Relaxed point defects in Sr9Sn3O2 (P-3m1)

Each is one defect in a periodic cell, named by the atoms that it adds and removes. Nearby atoms may have rearranged, and its site needn't be the most stable one. Unless it was free, the lattice is the bulk crystal's, which may come from another functional.

One interstitial H atom (HO8Sn12Sr36, charge +1), relaxed in HSE06:
57
Lattice="-7.3854 0 9.0531 -7.3854 0 -9.0531 0 -12.7919 0" pbc="T T T"
Sn -7.353 -0.017 -8.998
O -7.358 -8.556 -7.561
Sr -7.349 -10.604 -6.099
Sr -9.151 -7.502 -6.074
Sr -5.55 -7.496 -6.09
Sr -9.273 -1.117 -6.092
Sr -5.455 -1.134 -6.107
Sn -7.37 -4.228 -6.023
H -7.364 -0.017 -4.517
Sr -11.063 -8.587 -2.952
Sn -7.341 -8.598 -3.006
Sr -3.671 -8.586 -2.953
Sr -5.557 -5.322 -2.956
Sn -10.997 -2.138 -3.002
Sn -3.688 -2.135 -3.004
Sr -9.255 -11.691 -2.924
Sr -5.437 -11.714 -2.936
Sr -9.159 -5.334 -2.941
Sr -7.365 -2.222 -2.932
O -11.027 -10.686 -1.478
O -3.678 -10.688 -1.477
O -7.351 -4.266 -1.472
Sr -12.903 -9.612 -0.007
Sr -9.212 -9.604 0.022
Sr -5.518 -9.616 0.007
Sr -1.829 -9.596 0.008
Sr -14.738 -6.409 0.012
Sn -11.048 -6.411 0.011
Sr -7.353 -6.418 0.013
Sn -3.663 -6.412 0.01
Sr -12.89 -3.215 0.003
Sr -9.198 -3.219 0.029
Sr -5.503 -3.222 0.014
Sr -1.811 -3.214 0.013
Sr -11.047 -0.018 0.011
Sn -7.355 -0.016 -0.032
Sr -3.659 -0.016 0.015
O -7.356 -8.549 1.489
O -11.068 -2.137 1.501
O -3.646 -2.138 1.501
Sn -11.098 -10.692 3.026
Sn -3.642 -10.69 3.027
Sr -7.347 -10.631 2.971
Sr -9.151 -7.508 2.986
Sr -5.55 -7.501 2.973
Sn -7.372 -4.269 3.014
Sr -11.038 -4.24 2.976
Sr -3.66 -4.242 2.976
Sr -9.252 -1.1 2.978
Sr -5.475 -1.127 2.966
Sr -9.232 -11.697 6.113
Sr -5.456 -11.728 6.099
Sn -7.339 -8.557 6.063
Sr -9.158 -5.332 6.104
Sr -5.557 -5.314 6.089
Sr -7.37 -2.195 6.105
O -7.354 -4.275 7.587

One interstitial H atom (HO8Sn12Sr36, atomic moments summing to 0.3 μB), relaxed in HSE06:
57
Lattice="-7.3854 0 9.0531 -7.3854 0 -9.0531 0 -12.7919 0" pbc="T T T"
O -7.389 -8.539 -7.61
Sr -7.381 -10.588 -6.153
Sr -9.198 -7.49 -6.133
Sr -5.587 -7.477 -6.132
Sn -7.398 -4.21 -6.078
Sr -9.293 -1.108 -6.148
Sr -5.471 -1.11 -6.141
H -7.384 0 -4.56
Sn -7.37 -8.58 -3.057
Sn -11.029 -2.122 -3.057
Sn -3.713 -2.121 -3.056
Sr -9.299 -11.684 -2.988
Sr -5.476 -11.686 -2.981
Sr -11.082 -8.567 -3.005
Sr -3.691 -8.568 -3.004
Sr -9.18 -5.314 -3.002
Sr -5.572 -5.3 -2.999
Sr -7.387 -2.203 -2.98
O -11.057 -10.667 -1.531
O -3.707 -10.669 -1.531
O -7.379 -4.25 -1.528
Sr -1.843 -9.59 -0.05
Sn -7.385 0.001 -0.078
Sr -12.918 -9.585 -0.044
Sr -9.226 -9.595 -0.043
Sr -5.534 -9.59 -0.034
Sn -11.077 -6.396 -0.039
Sr -7.385 -6.398 -0.038
Sn -3.691 -6.396 -0.039
Sr -12.924 -3.2 -0.039
Sr -9.238 -3.205 -0.036
Sr -5.537 -3.199 -0.032
Sr -1.851 -3.205 -0.047
Sr -11.074 0 -0.043
Sr -3.694 -0.001 -0.043
O -7.385 -8.534 1.437
O -11.095 -2.122 1.447
O -3.678 -2.121 1.447
Sr -7.382 -10.613 2.917
Sr -9.194 -7.498 2.922
Sr -5.591 -7.482 2.932
Sr -11.073 -4.223 2.923
Sr -3.692 -4.223 2.922
Sr -9.273 -1.094 2.919
Sr -5.49 -1.098 2.927
Sn -11.128 -10.671 2.972
Sn -3.668 -10.671 2.972
Sn -7.399 -4.251 2.961
Sr -9.279 -11.692 6.047
Sn -7.37 -8.541 6.01
Sr -9.177 -5.31 6.041
Sr -5.496 -11.696 6.054
Sr -5.575 -5.293 6.051
Sr -7.387 -2.178 6.055
O -7.383 -4.256 7.533
Sr -7.383 -6.395 9.008
Sn -7.384 -0.001 9.052

One interstitial H atom (HO8Sn12Sr36, charge -1), relaxed in HSE06:
57
Lattice="-7.3854 0 9.0531 -7.3854 0 -9.0531 0 -12.7919 0" pbc="T T T"
O -7.387 -8.505 -7.607
H -7.395 0.001 -6.357
Sr -7.384 -10.661 -6.083
Sr -9.176 -7.515 -6.099
Sr -5.593 -7.507 -6.098
Sn -7.396 -4.26 -6.062
Sr -9.239 -1.08 -6.084
Sr -5.544 -1.085 -6.086
Sr -11.084 -8.573 -2.955
Sr -3.692 -8.572 -2.952
Sn -7.371 -8.521 -2.988
Sr -9.179 -5.299 -2.966
Sr -5.582 -5.292 -2.963
Sn -11.058 -2.162 -3.005
Sn -3.679 -2.163 -3.01
Sr -9.281 -11.695 -2.942
Sr -5.49 -11.704 -2.93
Sr -7.383 -2.177 -2.932
O -11.081 -10.653 -1.46
O -3.678 -10.652 -1.463
O -7.382 -4.274 -1.462
Sr -12.938 -9.605 -0.003
Sr -9.235 -9.601 0.005
Sr -5.526 -9.597 0.011
Sr -1.821 -9.606 -0.01
Sn -11.079 -6.4 -0.009
Sr -7.386 -6.406 -0.015
Sn -3.691 -6.397 -0.004
Sr -12.927 -3.168 -0.026
Sr -9.24 -3.206 0.003
Sr -5.53 -3.203 0.004
Sr -1.84 -3.176 -0.024
Sr -11.109 -0.01 -0.014
Sn -7.382 0.001 0.025
Sr -3.654 -0.012 -0.013
O -11.071 -2.14 1.445
O -3.701 -2.139 1.446
O -7.383 -8.525 1.469
Sr -7.382 -10.617 2.946
Sr -9.291 -1.085 2.94
Sr -5.486 -1.095 2.938
Sn -11.093 -10.639 2.999
Sn -3.706 -10.643 2.996
Sr -9.188 -7.488 2.95
Sr -5.585 -7.474 2.952
Sn -7.402 -4.262 2.989
Sr -11.099 -4.202 2.951
Sr -3.669 -4.205 2.95
Sn -7.369 -8.517 6.03
Sr -9.276 -11.696 6.07
Sr -5.496 -11.698 6.073
Sr -9.175 -5.294 6.079
Sr -5.582 -5.29 6.087
Sr -7.393 -2.17 6.058
O -7.38 -4.27 7.571
Sn -7.384 -0.004 8.855
Sr -7.382 -6.389 9.05
